Ba3W2N6 (I4/mmm)

This crystal was derived from Ca3W2N6 (C2; itself a constructed crystal) by replacing Ca by Ba.

How was it computed?
r2SCAN: meta-GGA DFT (VASP), gave the structure
HSE06: hybrid DFT (VASP), at the r2SCAN geometry
PBEsol: plane-wave DFT (VASP), relaxed for itself
PET-MAD-S 1.6: machine-learned potential, relaxed for itself

Computing times, on virtual CPUs of a shared Intel Xeon server
Method | k-points | One run
r2SCAN (VASP) | 8×8×8 | 4.6 min on 4 CPUs
PBEsol (VASP) | 8×8×8 | 6 min on 2 CPUs
TPSS (VASP) | 8×8×8 | 8.6 min on 2 CPUs
TASK (VASP) | 8×8×8 | 23 min on 4 CPUs
HSE06 (VASP) | 8×8×8 | 2 h on 16 CPUs
PET-MAD-S 1.6 | n/a | under 1 s on 1 CPU
One run is the wall time to compute the 11-atom cell from scratch, at fixed geometry with those k-points, plus any analysis of its bands, orbitals and charges, which differs between methods. HSE06 (VASP) takes its exact exchange from every second k-point along each axis.

A machine-learned potential finds that this structure, once disturbed, distorts and gains at least 39 meV per atom. HSE06 tends to make a metal's bands too wide and its moments too large, so a GGA is often nearer to measurement. The density of states is a broadened average over interpolated bands, and can be 20% or more from the value at the Fermi level itself.

What does the calculation predict?
Property | r2SCAN | HSE06 | PBEsol | PET-MAD-S 1.6
Formation energy (eV/atom) | −0.993 | n/a | −0.940 | −1.007
Volume per atom (Å³) | 16.69 | n/a | 16.28 | 16.52
Density of states within 0.4 eV of E_F (states/eV per atom) | 0.13 | 0.08 | 0.14 | n/a

It has no band gap in r2SCAN, and the states at the Fermi level are mainly N p. It has none in HSE06 either.

What is known of its stability?
At 0 K, PET-MAD-S 1.6 finds it unstable, with imaginary vibration at the zone centre (down to 198i cm⁻¹).

Where are the atoms?
Tetragonal, I4/mmm (No. 139), with a = 4.029 Å, c = 22.616 Å
N 8g (0, 1/2, 0.0888), 4e (0, 0, 0.3152)
Ba 2a (0, 0, 0), 4e (0, 0, 0.1833)
W 4e (0, 0, 0.3952)